Relaxed structures: amorphous Al50Ta32Hf18 oxide

A learned potential made each cell by melting and quenching, and DFT then relaxed it at 0 K.

A cell of the glass, with its volume free (Al17Hf6O65Ta11), relaxed in r2SCAN+rVV10:
99
Lattice="10.8334 0 0 0 10.8334 0 0 0 10.8334" pbc="T T T"
O 0.195 2.705 0.03
O 9.588 8.788 0.008
Al 5.409 10.103 0.029
Hf 0.002 4.773 0.067
Al 3.618 4.869 0.22
O 5.502 1.594 0.32
Ta 7.79 8.209 0.277
O 7.129 10.2 0.556
O 2.004 4.39 0.691
O 3.803 10.04 0.708
Ta 1.949 9.978 0.815
Ta 8.241 0.966 0.979
O 8.071 2.825 1.327
Ta 1.692 2.429 1.417
O 4.833 4.472 1.418
O 9.723 5.557 1.403
Al 5.014 2.681 1.622
O 9.812 0.329 1.658
O 7.708 7.253 1.81
O 1.551 0.634 1.967
O 3.388 2.479 2.187
O 1.548 8.838 2.214
Al 8.493 5.843 2.662
O 7.668 0.851 2.924
O 0.775 3.265 2.856
O 6.948 4.898 3.003
Al 5.208 5.223 3.015
O 4.466 6.847 3.038
O 5.737 2.568 3.188
Hf 7.782 2.902 3.32
O 8.756 9.1 3.621
Hf 9.481 0.008 3.665
O 9.27 4.394 3.719
Al 1.781 9.496 3.794
O 3.543 10.006 3.967
O 9.53 2.046 4.194
O 0.547 10.557 4.341
O 4.324 4.497 4.433
O 8.425 6.528 4.365
Ta 4.338 8.127 4.367
O 6.116 8.537 4.439
Al 4.596 2.71 4.517
Ta 0 3.436 4.589
Al 7.802 8.116 4.613
O 2.199 8.125 4.813
O 3.183 1.799 5.077
O 1.756 4.238 5.308
O 7.518 3.386 5.427
Al 8.403 5.042 5.364
Al 3.489 0.121 5.53
O 5.569 1.728 5.672
O 0.614 2.023 5.803
Al 3.13 5.399 5.752
O 4.096 6.937 5.842
O 9.425 10.756 5.866
O 10.022 4.588 6.045
Al 0.325 0.284 6.171
O 7.946 8.376 6.373
O 4.347 9.678 6.433
O 1.982 10.426 6.386
O 7.287 5.607 6.638
Hf 2.309 2.771 6.749
Ta 7.031 2.144 6.816
Hf 2.389 8.353 6.844
O 1.782 6.308 6.879
O 3.747 4.293 7.035
Al 8.406 9.965 6.987
O 6.946 0.143 7.159
O 8.793 2.32 7.617
Hf 0.122 5.388 7.719
Al 5.547 9.951 7.681
O 3.509 1.575 7.839
O 9.471 6.673 7.764
Ta 7.584 6.993 7.826
O 0.726 8.66 7.945
O 0.019 0.604 8.045
O 0.938 3.341 8.09
O 6.004 2.943 8.172
Al 5.03 4.45 8.239
O 6.101 8.368 8.154
O 5.726 5.97 8.632
O 3.409 8.009 8.58
O 8.904 9.547 8.567
Ta 10.174 2.235 8.965
O 9.794 4.238 9.223
O 5.096 10.782 9.209
Ta 10.649 9.566 9.35
Al 4.958 7.402 9.353
Ta 4.267 1.807 9.546
O 0.959 6.009 9.553
O 4.192 3.805 9.706
Al 2.231 7.213 9.7
O 7.84 6.919 9.774
O 8.927 1.258 10.028
O 0.702 0.034 10.392
O 3.664 6.483 10.444
O 1.385 8.535 10.425
O 2.773 1.699 10.553
O 5.751 8.347 10.668

A cell of the glass, with its volume free (Al17Hf6O65Ta11), relaxed in r2SCAN+rVV10:
99
Lattice="10.413 0 0 0 10.413 0 0 0 10.413" pbc="T T T"
O 7.772 0.072 0.034
Al 1.395 9.528 0.096
O 2.348 0.597 0.33
O 5.138 6.492 0.433
Ta 8.507 6.673 0.431
Al 3.521 7.331 0.49
Al 4.676 2.204 0.78
O 2.59 5.713 0.936
O 10.121 5.584 0.975
O 5.527 0.724 1.089
Hf 9.874 3.474 1.084
O 5.218 3.861 1.146
Al 9.145 10.193 1.075
O 7.904 3.645 1.255
O 8.829 8.308 1.35
O 9.981 1.443 1.556
O 1.429 3.339 1.574
O 6.256 8.815 1.897
O 1.012 9.594 1.943
Ta 3.19 4.254 2.042
O 3.567 8.27 2.013
O 7.531 6.151 2.054
Hf 1.766 1.257 2.223
O 3.567 2.301 2.162
O 8.074 0.292 2.582
Ta 6.613 4.146 2.596
Al 6.343 0.669 2.757
Al 7.532 7.837 2.805
O 6.364 2.414 3.147
O 4.817 4.852 3.242
Al 4.904 8.619 3.257
Al 9.274 1.348 3.368
Ta 2.11 8.733 3.455
O 2.809 0.163 3.638
O 1.446 6.833 3.594
O 8.915 3.087 3.671
O 2.508 4.318 3.764
O 0.576 1.418 3.861
O 5.268 10.293 3.904
O 6.169 7.543 4.013
O 8.771 8.221 3.982
O 3.602 8.222 4.444
O 7.111 4.912 4.543
Al 3.985 4.256 4.71
O 9.736 5.553 4.86
O 0.757 8.814 4.917
O 9.051 0.505 4.957
O 4.358 2.634 5.186
Ta 0.801 6.664 5.332
Ta 8.838 3.936 5.362
Ta 4 0.849 5.531
Al 0.459 1.078 5.635
Ta 9.165 9.114 5.562
Hf 6.23 6.433 5.66
O 4.435 5.514 5.845
O 2.192 0.953 5.941
O 10.307 2.764 6.097
O 6.104 0.657 6.241
O 1.52 5.137 6.203
O 7.44 8.621 6.235
O 7.548 3.268 6.584
O 9.873 7.485 6.605
O 4.202 9.471 6.567
O 2.287 7.422 6.88
Al 5.987 9.359 6.885
O 10.221 10.284 6.948
O 7.368 6.132 7.304
O 9.454 4.735 7.403
O 2.882 3.557 7.511
Hf 3.105 5.54 7.507
O 5.348 7.603 7.476
Al 6.835 1.214 7.74
O 4 1.328 7.671
Al 9.06 6.44 7.736
Hf 0.824 3.626 7.803
Ta 3.356 8.555 7.993
O 8.519 1.555 8.284
Al 4.471 2.978 8.282
O 4.983 4.777 8.35
Al 10.029 0.62 8.52
O 1.038 1.755 8.544
O 6.321 10.059 8.487
Hf 7.976 3.611 8.56
O 2.155 9.815 8.628
O 6.196 2.558 8.71
O 1.48 5.241 8.88
Al 2.688 1.159 9.005
O 3.635 6.811 8.999
Ta 5.771 6.391 9.12
O 9.73 6.853 9.313
O 9.793 3.467 9.543
O 7.418 5.318 9.697
O 3.682 2.512 9.808
O 7.115 7.802 9.811
O 4.394 8.909 9.798
O 10.199 10.029 9.975
Al 1.038 6.202 10.283
O 1.777 7.821 10.381
Ta 6.21 9.55 10.409

A cell of the glass, with its volume free (Al17Hf6O65Ta11), relaxed in r2SCAN+rVV10:
99
Lattice="10.631 0 0 0 10.631 0 0 0 10.631" pbc="T T T"
Hf 9.555 0.382 0.059
Al 7.659 3.884 0.132
O 0.537 6.738 0.182
O 5.225 9.85 0.201
O 8.04 7.553 0.414
O 3.03 10.509 0.401
O 5.154 2.062 0.474
Al 2.029 1.355 0.674
Ta 0.298 4.902 0.727
Ta 9.826 7.877 0.838
Al 4.1 3.461 0.865
O 5.563 7.762 1.178
Ta 3.769 8.78 1.338
O 8.912 1.403 1.613
O 2.653 2.777 1.592
O 9.774 9.604 1.616
O 5.081 4.569 1.844
O 7.578 3.662 1.868
O 10.424 3.607 2.076
Al 5.329 6.302 2.098
O 1.572 5.313 2.183
O 1.291 0.857 2.26
O 2.087 8.873 2.31
O 9.847 7.147 2.588
Al 8.963 2.865 2.7
O 3.776 6.911 2.707
O 6.973 10.504 2.789
O 4.052 10.276 3.012
Hf 8.898 10.629 3.202
Hf 1.484 2.826 3.352
O 6.475 6.085 3.418
Hf 6.233 3.843 3.484
Ta 2.083 10.327 3.645
Al 5.585 0.281 3.73
O 9.912 1.777 3.843
O 3.328 4.037 3.787
Ta 2.604 5.726 3.76
O 5.606 2.023 4.131
O 0.207 9.583 4.121
O 8.259 8.62 4.217
O 8.061 3.296 4.258
Ta 10.233 7.794 4.416
O 2.123 1.38 4.532
O 1.103 6.803 4.488
Al 7.396 7.058 4.497
O 1.088 4.115 4.874
O 8.872 6.184 4.972
O 8.32 0.343 5.115
Al 8.794 2.034 5.345
O 5.699 4.299 5.406
O 2.82 9.627 5.41
O 5.77 10.087 5.405
O 3.33 6.391 5.489
Al 7.505 9.532 5.782
O 6.956 7.707 6.1
O 4.13 1.386 6.271
Ta 5.541 2.671 6.277
O 10.135 2.238 6.437
O 9.968 7.943 6.388
Al 0.685 3.62 6.501
Ta 4.108 10.125 6.625
O 7.327 2.092 6.653
Ta 9.052 6.184 6.937
O 10.263 4.871 7.2
O 4.563 8.296 7.178
Ta 3.102 6.624 7.31
O 8.223 9.809 7.422
Al 6.019 7.292 7.564
O 1.51 2.586 7.731
O 0.503 10.147 7.711
Al 0.276 1.28 7.759
O 2.401 4.956 7.769
O 7.409 5.715 7.751
Al 9.743 8.956 7.946
O 5.156 3.313 7.984
O 4.824 6.046 8.035
O 1.88 7.852 8.014
O 5.6 0.477 8.339
O 3.239 10.374 8.37
Hf 7.57 1.012 8.474
O 9.185 7.248 8.576
O 9.522 1.275 8.845
Al 2.44 3.549 8.963
Al 5.232 4.691 9.06
O 6.59 7.786 9.126
Hf 1.764 9.438 9.356
Al 7.786 6.424 9.55
O 7.473 2.535 9.706
O 2.986 1.994 9.779
O 10.302 9.069 9.839
Ta 4.505 0.777 9.899
O 3.791 4.378 10.014
O 1.103 3.893 10.108
O 6.564 5.15 10.129
O 7.751 10.226 10.112
O 0.861 0.649 10.198
O 2.967 8.092 10.472
O 9.074 5.037 10.583
Al 6.656 8.798 10.581

A cell of the glass, with its volume free (Al17Hf6O65Ta11), relaxed in r2SCAN+rVV10:
99
Lattice="10.6585 0 0 0 10.6585 0 0 0 10.6585" pbc="T T T"
Al 5.653 10.587 0.002
O 4.041 0.842 0.068
Al 5.074 2.547 0.091
O 1.111 7.627 0.238
O 1.104 10.216 0.346
O 6.423 3.834 0.393
O 6.734 6.453 0.365
O 3.439 8.759 0.433
Hf 0.151 5.759 0.536
O 0.811 3.692 0.563
Al 10.285 2.446 0.71
O 3.624 3.657 0.731
Al 2.808 10.448 0.745
O 9.509 7.429 0.929
O 8.617 2.752 1.033
Ta 10.58 9.006 1.305
O 5.942 10.419 1.738
O 3.06 6.327 1.826
O 7.374 8.332 1.844
O 5.497 2.251 1.925
O 0.15 1.354 1.957
Ta 7.311 3.181 2.252
Ta 3.6 4.605 2.492
O 0.308 5.432 2.479
O 3.379 10.399 2.476
O 5.445 4.867 2.559
O 8.071 5.038 2.593
Hf 6.665 6.566 2.555
Hf 3.308 8.231 2.61
O 9.368 9.902 2.604
Al 7.465 9.963 2.621
Al 4.858 0.795 2.738
O 1.084 8.599 2.793
O 7.774 1.167 2.931
O 2.662 3.118 3.196
O 5.079 7.786 3.305
Ta 9.706 1.168 3.457
O 9.356 3.031 3.577
Hf 9.783 5.005 3.952
O 6.969 3.297 4.243
O 9.827 7.16 4.201
O 6.929 9.585 4.239
O 3.428 5.289 4.323
O 4.847 1.307 4.464
O 7.104 6.838 4.462
Al 0.774 7.92 4.507
O 2.678 7.888 4.501
O 0.722 1.345 4.573
Al 1.721 2.819 4.639
Al 5.939 8.188 5.031
O 0.688 4.208 5.099
O 9.335 0.24 5.228
Al 8.533 7.164 5.431
Ta 3.27 6.421 5.731
Al 7.82 10.11 5.695
Ta 6.27 2.597 5.761
O 4.833 9.452 5.754
Al 0.496 0.127 5.923
O 1.215 6.718 5.879
O 0.336 8.991 5.869
Ta 4.016 0.394 5.998
O 2.752 2.351 5.982
O 9.076 5.567 6.034
O 4.956 6.996 6.068
O 2.297 10.492 6.148
O 5.049 3.925 6.196
O 6.7 0.672 6.309
O 7.808 8.474 6.31
Al 0.695 5.156 6.695
O 2.58 5.053 7.046
O 7.317 2.818 7.326
Al 0.762 7.95 7.332
O 0.188 0.944 7.489
O 4.742 1.467 7.464
Hf 3.621 3.324 7.467
O 10.471 3.918 7.681
O 0.058 6.43 7.945
Al 6.821 1.264 8.101
O 2.418 7.869 8.149
O 8.22 0.141 8.238
Hf 8.982 5.421 8.241
Al 0.453 2.463 8.321
O 6.916 5.303 8.321
O 0.022 9.109 8.439
O 2.106 2.821 8.863
O 8.408 7.308 8.981
Ta 9.846 10.599 9.03
O 4.721 3.636 9.201
O 4.428 6.422 9.662
O 6.271 1.361 9.805
O 10.305 1.741 9.752
Ta 5.881 5.175 9.782
Ta 2.762 7.304 9.878
O 6.357 9.181 9.926
O 1.954 5.526 9.974
O 9.377 4.978 10.107
Al 2.268 3.824 10.297
Ta 7.778 8.092 10.501
O 9.085 9.742 10.645

A cell of the glass, with its volume free (Al17Hf6O65Ta11), relaxed in r2SCAN+rVV10:
99
Lattice="10.5299 0 0 0 10.5299 0 0 0 10.5299" pbc="T T T"
O 1.075 4.934 0.259
O 9.429 7.47 0.524
O 4.392 8.881 0.523
Al 2.738 4.618 0.743
Ta 5.072 7.126 0.693
O 5.766 4.822 0.795
O 7.093 6.749 0.82
O 1.496 7.647 0.908
O 7.813 9.342 0.864
O 1.317 1.683 1.031
O 9.061 4.494 1.149
Ta 7.651 0.658 1.321
O 7.103 2.537 1.264
Ta 2.777 0.529 1.365
Ta 8.111 7.817 2.038
Ta 7.06 4.201 2.092
O 9.275 0.95 2.21
O 4.189 1.274 2.21
O 3.741 6.765 2.339
O 2.967 4.013 2.392
O 2.378 9.52 2.383
Al 0.26 1.717 2.454
O 5.994 7.975 2.526
Al 9.999 4.811 2.683
Ta 1.856 7.416 2.718
O 6.551 0.402 2.922
O 0.941 5.844 2.875
O 0.388 3.32 3.098
O 9.04 6.559 3.151
O 6.148 5.639 3.315
O 1.606 1.156 3.536
O 6.05 3.191 3.482
O 8.465 4.319 3.529
Al 5.236 1.6 3.625
O 8.202 9.003 3.591
O 0.505 8.432 3.741
Ta 2.303 3.23 3.934
Ta 4.892 7.123 3.939
O 3.106 8.05 4.321
O 3.805 2.32 4.533
Hf 1.811 9.837 4.454
Al 6.791 9.896 4.473
Al 5.995 4.458 4.787
Al 8.783 5.802 4.819
Al 9.412 8.897 4.934
O 5.687 0.662 5.147
O 5.82 8.406 5.113
O 2.254 4.536 5.23
O 4.592 5.615 5.166
O 10.219 4.93 5.448
O 0.019 10.178 5.368
O 7.315 5.341 5.61
O 9.445 7.316 5.773
O 7.967 9.753 5.837
O 0.7 2.15 6.08
O 6.004 3.36 6.198
O 2.217 9.941 6.446
Al 5.562 1.713 6.568
Al 0.662 0.501 6.85
Ta 0.063 3.769 6.826
Hf 3.205 5.495 6.812
O 1.711 7.011 6.898
O 4.075 7.362 7.019
Al 10.51 6.882 7.155
O 8.787 3.492 7.254
Hf 5.871 8.168 7.277
Al 8.052 10.385 7.45
Al 2.876 8.61 7.482
O 6.878 1.144 7.649
O 4.156 1.741 7.556
Hf 7.053 4.614 7.556
O 7.173 6.686 7.599
O 2.028 3.938 7.73
O 9.663 0.312 7.806
O 4.787 4.989 8.042
O 10.489 5.367 8.133
O 4.519 9.478 8.137
O 7.356 9.116 8.435
O 1.261 1.059 8.472
O 9.847 7.823 8.551
Hf 2.782 2.281 8.707
O 1.935 8.641 8.962
O 6.335 3.368 9.131
Al 6.898 1.745 9.321
O 8.243 5.33 9.327
Al 10.169 1.049 9.384
O 10.301 2.889 9.372
O 5.751 7.38 9.453
Hf 7.878 7.36 9.454
Al 4.957 4.414 9.747
Al 4.74 10.065 9.777
Ta 9.978 4.595 9.93
O 8.463 1.234 10.023
Ta 0.466 8.431 10.044
O 3.329 0.584 10.087
O 3.536 3.404 10.222
O 6.044 0.582 10.338
O 0.049 10.156 10.446
O 3.748 5.892 10.482
